Relaxed surfaces of Yb2NiZnSn2 (Pmc21)

Miller indices refer to the conventional cell with roughly a = 4.6 Å, b = 7.8 Å, c = 7.3 Å. A slab's termination, or an adsorbate's site, needn't be the most stable one. Unless it was free, the lattice is the bulk crystal's, which may come from another functional.

A (011) slab (4 Ni, 8 Sn, 8 Yb and 4 Zn atoms), relaxed in RPBE with the first 12 atoms held:
24
Lattice="4.6466 0 0 0 10.8778 0 0 0 23.9612" pbc="T T F"
Sn 2.323 0.391 9.933
Ni 0 5.811 9.854
Ni 0 10.301 10.735
Yb 0 2.615 10.824
Sn 2.323 4.939 10.76
Yb 2.323 8.157 10.917
Yb 0 5.663 13.044
Zn 2.323 3.507 13.143
Sn 0 9.033 13.086
Yb 2.323 0.309 13.154
Zn 2.323 7.909 14.105
Sn 0 2.406 14.188
Sn 0 3.938 7.67
Zn 2.323 9.396 7.695
Yb 0 0.577 7.766
Yb 2.323 6.112 7.792
Zn 2.323 2.838 8.574
Sn 0 8.233 8.705
Ni 0 10.835 15.234
Sn 2.323 5.544 15.618
Ni 0 4.511 15.682
Yb 0 7.806 16.212
Sn 2.323 10.019 16.219
Yb 2.323 2.373 16.317

A (011) slab (4 Ni, 8 Sn, 8 Yb and 4 Zn atoms), relaxed in RPBE with the first 12 atoms held:
24
Lattice="4.6466 0 0 0 10.8778 0 0 0 23.9612" pbc="T T F"
Sn 0 3.938 6.42
Zn 2.323 9.396 6.445
Yb 0 0.577 6.516
Yb 2.323 6.112 6.542
Zn 2.323 2.838 7.324
Sn 0 8.233 7.455
Ni 0 5.811 8.604
Sn 2.323 0.391 8.683
Sn 2.323 4.939 9.51
Ni 0 10.301 9.485
Yb 0 2.615 9.574
Yb 2.323 8.157 9.667
Yb 0 5.757 11.769
Yb 2.323 0.33 11.853
Sn 0 9.059 11.855
Zn 2.323 3.603 11.975
Zn 2.323 7.883 12.842
Sn 0 2.337 12.852
Ni 0 10.824 13.983
Ni 0 4.464 14.319
Sn 2.323 5.543 14.391
Sn 2.323 10.012 14.941
Yb 2.323 2.358 15.011
Yb 0 7.795 14.959

A (011) slab (4 Ni, 8 Sn, 8 Yb and 4 Zn atoms), relaxed in RPBE with the first 12 atoms held:
24
Lattice="4.6466 0 0 0 10.8778 0 0 0 23.9612" pbc="T T F"
Yb 2.323 2.373 6.395
Yb 0 7.806 6.5
Sn 2.323 10.019 6.492
Ni 0 4.511 7.029
Sn 2.323 5.544 7.094
Ni 0 10.835 7.477
Sn 0 2.406 8.523
Zn 2.323 7.909 8.606
Yb 2.323 0.309 9.558
Zn 2.323 3.507 9.568
Sn 0 9.033 9.626
Yb 0 5.663 9.667
Yb 2.323 8.135 11.79
Yb 0 2.592 11.878
Sn 2.323 4.939 11.938
Ni 0 10.256 12.008
Sn 2.323 0.408 12.734
Ni 0 5.789 12.866
Sn 0 8.218 14.004
Zn 2.323 2.831 14.127
Yb 0 0.563 14.924
Yb 2.323 6.099 14.915
Sn 0 3.922 15.033
Zn 2.323 9.397 14.988

A (011) slab with N added as an adsorbate (1 N, 8 Ni, 16 Sn, 16 Yb and 8 Zn atoms), relaxed in RPBE with the first 24 atoms held:
49
Lattice="9.2931 0 0 0 10.8778 0 0 0 23.9612" pbc="T T F"
Yb 2.323 2.373 6.395
Yb 6.97 2.373 6.395
Yb 0 7.806 6.5
Yb 4.647 7.806 6.5
Sn 2.323 10.019 6.492
Sn 6.97 10.019 6.492
Ni 0 4.511 7.029
Ni 4.647 4.511 7.029
Sn 2.323 5.544 7.094
Sn 6.97 5.544 7.094
Ni 0 10.835 7.477
Ni 4.647 10.835 7.477
Sn 0 2.406 8.523
Sn 4.647 2.406 8.523
Zn 2.323 7.909 8.606
Zn 6.97 7.909 8.606
Yb 2.323 0.309 9.558
Yb 6.97 0.309 9.558
Zn 2.323 3.507 9.568
Zn 6.97 3.507 9.568
Sn 0 9.033 9.626
Sn 4.647 9.033 9.626
Yb 0 5.663 9.667
Yb 4.647 5.663 9.667
Yb 2.324 8.147 11.781
Yb 6.97 8.122 11.788
Yb 0.003 2.61 11.886
Yb 4.645 2.61 11.886
Sn 2.324 4.947 11.93
Sn 6.97 4.931 11.939
Ni 0.001 10.255 12.008
Ni 4.647 10.255 12.007
Sn 2.324 0.401 12.744
Sn 6.971 0.417 12.664
Ni 4.663 5.786 12.858
Ni 9.278 5.785 12.858
Sn 0.024 8.214 14.012
Sn 4.625 8.215 14.012
Zn 2.324 2.803 14.141
Zn 6.971 2.628 14.617
Yb 2.324 6.084 14.912
Yb 6.971 6.067 14.901
Zn 6.971 9.292 14.933
Yb 4.694 0.535 14.956
N 6.971 0.465 15.035
Yb 9.248 0.535 14.955
Sn 0.009 3.929 15.002
Sn 4.64 3.93 15.001
Zn 2.324 9.39 15.037

A (011) slab with N added as an adsorbate (1 N, 8 Ni, 16 Sn, 16 Yb and 8 Zn atoms), relaxed in RPBE with the first 24 atoms held:
49
Lattice="9.2931 0 0 0 10.8778 0 0 0 23.9612" pbc="T T F"
Sn 0 3.938 6.42
Sn 4.647 3.938 6.42
Zn 2.323 9.396 6.445
Zn 6.97 9.396 6.445
Yb 0 0.577 6.516
Yb 4.647 0.577 6.516
Yb 2.323 6.112 6.542
Yb 6.97 6.112 6.542
Zn 2.323 2.838 7.324
Zn 6.97 2.838 7.324
Sn 0 8.233 7.455
Sn 4.647 8.233 7.455
Ni 0 5.811 8.604
Ni 4.647 5.811 8.604
Sn 2.323 0.391 8.683
Sn 6.97 0.391 8.683
Sn 2.323 4.939 9.51
Sn 6.97 4.939 9.51
Ni 0 10.301 9.485
Ni 4.647 10.301 9.485
Yb 0 2.615 9.574
Yb 4.647 2.615 9.574
Yb 2.323 8.157 9.667
Yb 6.97 8.157 9.667
Yb 0 5.699 11.807
Yb 4.647 5.718 11.777
Sn 0 9.049 11.829
Sn 4.647 9.026 11.824
Yb 2.37 0.316 11.856
Yb 6.923 0.316 11.856
Zn 2.358 3.548 11.953
Zn 6.935 3.548 11.953
Sn 0 2.262 12.818
Zn 2.324 7.908 12.822
Zn 6.969 7.908 12.822
Sn 4.647 2.323 12.957
Ni 0 10.729 13.922
Ni 4.647 10.751 13.941
Sn 2.326 5.541 14.265
Sn 6.967 5.541 14.265
Ni 4.647 4.489 14.363
Ni 0 4.532 14.551
Yb 0 7.755 14.948
Yb 4.647 7.785 14.942
Sn 2.323 9.99 14.93
Sn 6.97 9.99 14.93
Yb 2.188 2.349 15.107
Yb 7.105 2.349 15.107
N 0 2.735 15.052

A (011) slab (8 Ni, 16 Sn, 16 Yb and 8 Zn atoms), relaxed in RPBE with the first 24 atoms held:
48
Lattice="9.2931 0 0 0 10.8778 0 0 0 23.9612" pbc="T T F"
Yb 2.323 2.373 6.395
Yb 6.97 2.373 6.395
Yb 0 7.806 6.5
Yb 4.647 7.806 6.5
Sn 2.323 10.019 6.492
Sn 6.97 10.019 6.492
Ni 0 4.511 7.029
Ni 4.647 4.511 7.029
Sn 2.323 5.544 7.094
Sn 6.97 5.544 7.094
Ni 0 10.835 7.477
Ni 4.647 10.835 7.477
Sn 0 2.406 8.523
Sn 4.647 2.406 8.523
Zn 2.323 7.909 8.606
Zn 6.97 7.909 8.606
Yb 2.323 0.309 9.558
Yb 6.97 0.309 9.558
Zn 2.323 3.507 9.568
Zn 6.97 3.507 9.568
Sn 0 9.033 9.626
Sn 4.647 9.033 9.626
Yb 0 5.663 9.667
Yb 4.647 5.663 9.667
Yb 2.324 8.14 11.789
Yb 6.97 8.142 11.79
Yb 0.004 2.598 11.869
Yb 4.644 2.598 11.869
Sn 2.324 4.943 11.934
Sn 6.97 4.942 11.934
Ni 0 10.263 12.002
Ni 4.648 10.263 12.002
Sn 2.324 0.416 12.733
Sn 6.971 0.421 12.731
Ni 0 5.791 12.866
Ni 4.648 5.792 12.866
Sn 0.002 8.221 14.007
Sn 4.646 8.221 14.008
Zn 2.324 2.832 14.128
Zn 6.971 2.831 14.136
Yb 0.001 0.568 14.914
Yb 4.648 0.568 14.915
Yb 2.324 6.101 14.912
Yb 6.971 6.102 14.91
Sn 0.001 3.931 15.029
Sn 4.647 3.931 15.028
Zn 2.324 9.4 14.987
Zn 6.971 9.399 14.978
